Relaxed crystal structures

BiCuCl4 (P21/c), relaxed in r2SCAN:
{"group": "P2_1/c", "cell": {"a": 7.702, "b": 6.259, "c": 13.821, "beta": 90.39}, "sites": [["Bi", "4e", 0.1457, 0.9985, 0.3758], ["Cu", "4e", 0.6167, 0.2531, 0.8883], ["Cl", "4e", 0.6157, 0.2503, 0.048], ["Cl", "4e", 0.8666, 0.7333, 0.9665], ["Cl", "4e", 0.864, 0.2355, 0.8034], ["Cl", "4e", 0.3789, 0.2537, 0.7966]]}

LiBiCl4 (P21/c), relaxed in r2SCAN:
{"group": "P2_1/c", "cell": {"a": 7.888, "b": 6.225, "c": 13.118, "beta": 89.57}, "sites": [["Bi", "4e", 0.1507, 1.0044, 0.3679], ["Li", "4e", 0.6209, 0.5026, 0.8702], ["Cl", "4e", 0.6184, 0.2783, 0.044], ["Cl", "4e", 0.8653, 0.731, 0.9537], ["Cl", "4e", 0.8553, 0.2628, 0.7971], ["Cl", "4e", 0.3919, 0.257, 0.793]]}

BiAlCl4 (R3), relaxed in r2SCAN:
{"group": "R3", "cell": {"a": 12.074, "c": 34.103}, "sites": [["Bi", "3a", 0, 0, 0], ["Bi", "3a", 0, 0, 0.4425], ["Bi", "3a", 0, 0, 0.5801], ["Bi", "9b", 0.1639, 1.0139, 0.5113], ["Al", "9b", 0.2314, -0.0612, 0.0829], ["Al", "9b", 0.7449, 1.0407, 0.9215], ["Cl", "9b", 0.2081, 0.0832, 0.0475], ["Cl", "9b", 0.7839, 0.9016, 0.953], ["Cl", "9b", 0.1147, 0.8922, 0.1337], ["Cl", "9b", 0.8492, 0.0911, 0.8678], ["Cl", "9b", 0.4286, 0.0352, 0.0973], ["Cl", "9b", 0.5449, 0.9485, 0.9129], ["Cl", "9b", 0.1796, 0.7747, 0.0477], ["Cl", "9b", 0.8113, 0.2042, 0.9588]]}

BiGaCl4 (P-4), relaxed in r2SCAN:
{"group": "P-4", "cell": {"a": 9.105, "c": 10.669}, "sites": [["Bi", "4h", 0.0557, 0.236, 0.0137], ["Ga", "4h", 0.8041, 0.2787, 0.3004], ["Cl", "4h", 0.0395, 0.2094, 0.2711], ["Cl", "4h", 0.6896, 0.0711, 0.2443], ["Cl", "4h", 0.7524, 0.437, 0.155], ["Cl", "4h", 0.7687, 0.3396, 0.4891]]}

BiZnCl4 (P4/nnc), relaxed in r2SCAN:
{"group": "P4/nnc", "origin": 1, "cell": {"a": 7.519, "c": 12.111}, "sites": [["Bi", "4e", 0, 0, 0.1292], ["Zn", "4c", 0.5, 0, 0], ["Cl", "16k", 0.3294, 0.1586, 0.1208]]}

BiFeCl4 (P4/nnc), relaxed in r2SCAN:
{"group": "P4/nnc", "origin": 1, "cell": {"a": 7.564, "c": 12.136}, "sites": [["Bi", "4e", 0, 0, 0.1295], ["Fe", "4c", 0.5, 0, 0], ["Cl", "16k", 0.3282, 0.1577, 0.1219]]}

BiFeCl4 (P4/nnc), relaxed in r2SCANh:
{"group": "P4/nnc", "origin": 1, "cell": {"a": 7.557, "c": 12.206}, "sites": [["Bi", "4e", 0, 0, 0.1286], ["Fe", "4c", 0.5, 0, 0], ["Cl", "16k", 0.327, 0.1581, 0.122]]}

BiFeBr4 (P4/nnc), relaxed in r2SCAN:
{"group": "P4/nnc", "origin": 1, "cell": {"a": 7.913, "c": 13.077}, "sites": [["Bi", "4e", 0, 0, 0.1202], ["Fe", "4c", 0.5, 0, 0], ["Br", "16k", 0.3293, 0.1619, 0.1215]]}

BiFeF4 (P4/nnc), relaxed in r2SCAN:
{"group": "P4/nnc", "origin": 1, "cell": {"a": 6.959, "c": 8.725}, "sites": [["Bi", "4e", 0, 0, 0.1752], ["Fe", "4c", 0.5, 0, 0], ["F", "16k", 0.3083, 0.1056, 0.137]]}

BiFeCl4 (Pban), relaxed in r2SCAN:
{"group": "Pban", "origin": 2, "cell": {"a": 7.697, "b": 12.897, "c": 7.648}, "sites": [["Bi", "4i", 0.25, 0.6291, 0], ["Fe", "2a", 0.25, 0.25, 0], ["Fe", "2c", 0.75, 0.25, 0.5], ["Cl", "8m", 0.077, 0.1331, 0.1481], ["Cl", "8m", 0.0979, 0.6365, 0.6745]]}

BiFeCl4 (C2/m), relaxed in r2SCAN:
{"group": "C2/m", "cell": {"a": 25.994, "b": 3.793, "c": 7.611, "beta": 117.17}, "sites": [["Bi", "4i", 0.0682, 0, 0.1599], ["Fe", "4i", 0.703, 0, 0.0713], ["Cl", "4i", 0.5909, 0, 0.9345], ["Cl", "4i", 0.5533, 0, 0.3859], ["Cl", "4i", 0.2086, 0, 0.2794], ["Cl", "4i", 0.1923, 0, 0.8286]]}
